Relaxed surfaces of HfLuN2 (I41/amd)

Miller indices refer to the conventional cell with roughly a = 4.6 Å, c = 9.3 Å. A slab's termination, or an adsorbate's site, needn't be the most stable one. Unless it was free, the lattice is the bulk crystal's, which may come from another functional.

A (100) slab (8 Hf, 8 Lu and 16 N atoms), relaxed in RPBE:
32
Lattice="4.6657 0 0 0 9.3363 0 0 0 22.2385" pbc="T T F"
N 2.333 0.076 7.607
N 0 2.258 7.607
Lu 0 4.646 7.631
N 2.333 4.58 7.644
Lu 2.333 7.025 7.631
N 0 7.09 7.644
Hf 0 0.019 7.799
Hf 2.333 2.315 7.799
N 2.333 2.365 9.908
N 0 4.707 9.869
N 2.333 6.963 9.869
N 0 9.305 9.908
Lu 0 2.347 10.014
Hf 2.333 4.676 9.982
Hf 0 6.994 9.982
Lu 2.333 9.323 10.014
Lu 0 4.655 12.224
Lu 2.333 7.015 12.224
Hf 0 0.008 12.257
Hf 2.333 2.326 12.257
N 2.333 4.637 12.33
N 0 7.034 12.33
N 2.333 0.039 12.37
N 0 2.295 12.37
Hf 2.333 4.687 14.439
Hf 0 6.983 14.439
Lu 0 2.356 14.608
N 2.333 2.422 14.595
N 0 4.744 14.632
N 2.333 6.927 14.632
N 0 9.248 14.595
Lu 2.333 9.314 14.608

A (100) slab with H added as an adsorbate (1 H, 16 Hf, 16 Lu and 32 N atoms), relaxed in RPBE with the first 32 atoms held:
65
Lattice="9.3314 0 0 0 9.3363 0 0 0 22.2385" pbc="T T F"
N 2.333 0.076 6.357
N 6.999 0.076 6.357
N 0 2.258 6.357
N 4.666 2.258 6.357
Lu 0 4.646 6.381
N 2.333 4.58 6.394
Lu 4.666 4.646 6.381
N 6.999 4.58 6.394
Lu 2.333 7.025 6.381
Lu 6.999 7.025 6.381
N 0 7.09 6.394
N 4.666 7.09 6.394
Hf 0 0.019 6.549
Hf 4.666 0.019 6.549
Hf 2.333 2.315 6.549
Hf 6.999 2.315 6.549
N 0 4.707 8.619
N 4.666 4.707 8.619
N 2.333 6.963 8.619
N 6.999 6.963 8.619
N 2.333 2.365 8.658
N 6.999 2.365 8.658
Hf 2.333 4.676 8.732
Hf 6.999 4.676 8.732
Hf 0 6.994 8.732
Hf 4.666 6.994 8.732
N 0 9.305 8.658
N 4.666 9.305 8.658
Lu 0 2.347 8.764
Lu 4.666 2.347 8.764
Lu 2.333 9.323 8.764
Lu 6.999 9.323 8.764
Hf 0.005 0.011 11.024
Hf 4.661 0.011 11.024
Hf 6.999 2.328 11.022
N 2.333 4.617 11.049
Lu 0.026 4.653 10.996
Lu 4.64 4.653 10.996
Lu 2.333 6.983 10.991
Lu 6.999 7.014 10.983
N 2.333 0.04 11.117
N 6.999 0.04 11.12
N 0.004 2.297 11.127
Hf 2.333 2.348 11.057
N 4.662 2.297 11.127
N 6.999 4.639 11.079
N 0.001 7.031 11.083
N 4.665 7.031 11.083
Hf 6.999 4.689 13.184
Hf 4.67 6.979 13.197
Hf 9.327 6.979 13.197
N 2.333 2.396 13.284
N 6.999 2.423 13.337
N 0.001 9.251 13.34
N 4.665 9.251 13.34
Lu 0.003 2.363 13.383
Lu 4.663 2.363 13.383
Hf 2.333 4.701 13.448
N 4.689 4.749 13.372
N 9.308 4.749 13.372
N 2.333 6.936 13.363
N 6.999 6.934 13.37
Lu 2.333 9.305 13.355
Lu 6.999 9.319 13.362
H 2.333 4.534 15.368

A (100) slab with H added as an adsorbate (1 H, 16 Hf, 16 Lu and 32 N atoms), relaxed in RPBE with the first 32 atoms held:
65
Lattice="9.3314 0 0 0 9.3363 0 0 0 22.2385" pbc="T T F"
N 2.333 0.076 6.357
N 6.999 0.076 6.357
N 0 2.258 6.357
N 4.666 2.258 6.357
Lu 0 4.646 6.381
N 2.333 4.58 6.394
Lu 4.666 4.646 6.381
N 6.999 4.58 6.394
Lu 2.333 7.025 6.381
Lu 6.999 7.025 6.381
N 0 7.09 6.394
N 4.666 7.09 6.394
Hf 0 0.019 6.549
Hf 4.666 0.019 6.549
Hf 2.333 2.315 6.549
Hf 6.999 2.315 6.549
N 0 4.707 8.619
N 4.666 4.707 8.619
N 2.333 6.963 8.619
N 6.999 6.963 8.619
N 2.333 2.365 8.658
N 6.999 2.365 8.658
Hf 2.333 4.676 8.732
Hf 6.999 4.676 8.732
Hf 0 6.994 8.732
Hf 4.666 6.994 8.732
N 0 9.305 8.658
N 4.666 9.305 8.658
Lu 0 2.347 8.764
Lu 4.666 2.347 8.764
Lu 2.333 9.323 8.764
Lu 6.999 9.323 8.764
Hf 4.638 0.017 11.032
Hf 7.026 2.317 11.032
Lu 0.004 4.629 10.987
Lu 4.672 4.656 10.984
Lu 2.329 7.041 10.987
Lu 6.993 7.015 10.984
Hf 0.011 0.019 11.051
N 6.988 0.034 11.118
N 2.324 0.053 11.148
N 0.008 2.282 11.148
Hf 2.322 2.315 11.051
N 4.677 2.3 11.118
N 2.338 4.644 11.069
N 7.005 4.63 11.088
N 4.659 7.04 11.088
N 9.326 7.027 11.069
N 2.384 2.492 13.225
Hf 2.339 4.703 13.178
Hf 7.015 4.676 13.2
Hf 4.649 6.994 13.2
Hf 9.326 6.968 13.178
N 9.28 9.178 13.225
Lu 4.677 2.365 13.359
N 7.021 2.412 13.353
N 0.01 4.725 13.39
N 4.671 4.751 13.374
N 2.323 6.945 13.39
N 6.993 6.919 13.374
N 4.643 9.258 13.353
Lu 6.987 9.305 13.359
Lu 2.274 0.022 13.539
Lu 0.059 2.312 13.539
H 1.167 1.167 15.153

A (100) slab with S added as an adsorbate (16 Hf, 16 Lu, 32 N and 1 S atoms), relaxed in RPBE with the first 32 atoms held:
65
Lattice="9.3314 0 0 0 9.3363 0 0 0 22.2385" pbc="T T F"
N 2.333 0.076 6.357
N 6.999 0.076 6.357
N 0 2.258 6.357
N 4.666 2.258 6.357
Lu 0 4.646 6.381
N 2.333 4.58 6.394
Lu 4.666 4.646 6.381
N 6.999 4.58 6.394
Lu 2.333 7.025 6.381
Lu 6.999 7.025 6.381
N 0 7.09 6.394
N 4.666 7.09 6.394
Hf 0 0.019 6.549
Hf 4.666 0.019 6.549
Hf 2.333 2.315 6.549
Hf 6.999 2.315 6.549
N 0 4.707 8.619
N 4.666 4.707 8.619
N 2.333 6.963 8.619
N 6.999 6.963 8.619
N 2.333 2.365 8.658
N 6.999 2.365 8.658
Hf 2.333 4.676 8.732
Hf 6.999 4.676 8.732
Hf 0 6.994 8.732
Hf 4.666 6.994 8.732
N 0 9.305 8.658
N 4.666 9.305 8.658
Lu 0 2.347 8.764
Lu 4.666 2.347 8.764
Lu 2.333 9.323 8.764
Lu 6.999 9.323 8.764
Lu 9.328 4.622 10.995
Lu 4.662 4.652 10.989
Lu 2.337 7.019 10.989
Lu 7.002 7.048 10.995
N 2.343 0.038 11.129
Hf 4.701 0.022 11.061
Hf 9.305 0.033 11.078
N 7.005 0.057 11.131
Hf 2.298 2.312 11.061
N 4.656 2.296 11.129
Hf 7.025 2.301 11.078
N 9.325 2.277 11.132
N 2.327 4.625 11.086
N 6.995 4.643 11.063
N 0.004 7.027 11.063
N 4.672 7.046 11.085
N 6.949 2.519 13.192
Hf 2.316 4.679 13.204
Hf 6.997 4.7 13.185
Hf 0.002 6.97 13.186
Hf 4.684 6.992 13.204
N 0.05 9.152 13.193
N 2.32 2.422 13.339
N 4.68 9.249 13.339
Lu 4.67 2.363 13.395
N 9.327 4.734 13.385
N 4.661 4.752 13.37
N 2.338 6.919 13.37
N 7.004 6.937 13.385
Lu 2.329 9.307 13.394
Lu 7.068 0.009 13.696
Lu 9.263 2.325 13.696
S 8.162 1.171 15.774

A (100) slab with S added as an adsorbate (16 Hf, 16 Lu, 32 N and 1 S atoms), relaxed in RPBE with the first 32 atoms held:
65
Lattice="9.3314 0 0 0 9.3363 0 0 0 22.2385" pbc="T T F"
N 2.333 0.076 6.357
N 6.999 0.076 6.357
N 0 2.258 6.357
N 4.666 2.258 6.357
Lu 0 4.646 6.381
N 2.333 4.58 6.394
Lu 4.666 4.646 6.381
N 6.999 4.58 6.394
Lu 2.333 7.025 6.381
Lu 6.999 7.025 6.381
N 0 7.09 6.394
N 4.666 7.09 6.394
Hf 0 0.019 6.549
Hf 4.666 0.019 6.549
Hf 2.333 2.315 6.549
Hf 6.999 2.315 6.549
N 0 4.707 8.619
N 4.666 4.707 8.619
N 2.333 6.963 8.619
N 6.999 6.963 8.619
N 2.333 2.365 8.658
N 6.999 2.365 8.658
Hf 2.333 4.676 8.732
Hf 6.999 4.676 8.732
Hf 0 6.994 8.732
Hf 4.666 6.994 8.732
N 0 9.305 8.658
N 4.666 9.305 8.658
Lu 0 2.347 8.764
Lu 4.666 2.347 8.764
Lu 2.333 9.323 8.764
Lu 6.999 9.323 8.764
Hf 0.003 0.015 11.034
Hf 6.97 2.327 11.045
Lu 0.034 4.643 11.004
Lu 4.643 4.637 11.005
Lu 2.337 6.975 11.002
Lu 7.002 7.02 10.986
N 2.328 0.027 11.112
Hf 4.657 0.039 11.051
N 6.989 0.049 11.125
Hf 2.351 2.334 11.08
N 9.321 2.289 11.127
N 2.336 4.61 11.058
N 7.008 4.641 11.069
N 0.005 7.028 11.082
N 4.67 7.044 11.078
N 4.658 2.298 11.153
N 2.286 2.308 13.173
Hf 6.996 4.692 13.182
Hf 4.685 6.973 13.197
Hf 9.327 6.979 13.202
N 6.976 2.437 13.344
N 4.784 4.8 13.278
N 9.322 9.244 13.334
N 4.658 9.255 13.345
Lu 6.98 0 13.378
Lu 0.006 2.353 13.402
N 0.006 4.749 13.395
N 2.333 6.916 13.376
N 7.008 6.944 13.362
Lu 2.332 9.297 13.369
Hf 2.331 4.681 13.547
Lu 4.591 2.449 13.608
S 3.052 3.844 15.697

A (100) slab with S added as an adsorbate (16 Hf, 16 Lu, 32 N and 1 S atoms), relaxed in RPBE with the first 32 atoms held:
65
Lattice="9.3314 0 0 0 9.3363 0 0 0 22.2385" pbc="T T F"
N 2.333 0.076 6.357
N 6.999 0.076 6.357
N 0 2.258 6.357
N 4.666 2.258 6.357
Lu 0 4.646 6.381
N 2.333 4.58 6.394
Lu 4.666 4.646 6.381
N 6.999 4.58 6.394
Lu 2.333 7.025 6.381
Lu 6.999 7.025 6.381
N 0 7.09 6.394
N 4.666 7.09 6.394
Hf 0 0.019 6.549
Hf 4.666 0.019 6.549
Hf 2.333 2.315 6.549
Hf 6.999 2.315 6.549
N 0 4.707 8.619
N 4.666 4.707 8.619
N 2.333 6.963 8.619
N 6.999 6.963 8.619
N 2.333 2.365 8.658
N 6.999 2.365 8.658
Hf 2.333 4.676 8.732
Hf 6.999 4.676 8.732
Hf 0 6.994 8.732
Hf 4.666 6.994 8.732
N 0 9.305 8.658
N 4.666 9.305 8.658
Lu 0 2.347 8.764
Lu 4.666 2.347 8.764
Lu 2.333 9.323 8.764
Lu 6.999 9.323 8.764
Hf 0.011 0.018 11.041
Hf 4.655 0.018 11.041
Hf 6.999 2.329 11.039
Lu 0.033 4.647 11.009
N 2.333 4.602 10.982
Lu 4.633 4.647 11.009
Lu 2.333 6.971 11.005
Lu 6.999 7.014 10.989
N 2.333 0.034 11.119
N 6.999 0.044 11.122
N 0.004 2.297 11.143
Hf 2.333 2.346 11.083
N 4.662 2.297 11.143
N 6.999 4.639 11.078
N 0.003 7.031 11.085
N 4.663 7.031 11.085
N 2.333 2.362 13.217
Hf 6.999 4.694 13.192
Hf 0 6.971 13.206
Hf 4.666 6.971 13.206
N 6.999 2.429 13.336
N 0.001 9.251 13.337
N 4.665 9.251 13.337
Lu 0.017 2.381 13.441
Lu 4.648 2.381 13.441
N 4.714 4.761 13.357
N 9.283 4.761 13.357
N 2.333 6.933 13.364
N 6.999 6.938 13.365
Lu 2.333 9.297 13.378
Lu 6.999 9.321 13.376
Hf 2.333 4.681 13.689
S 2.333 4.204 15.96
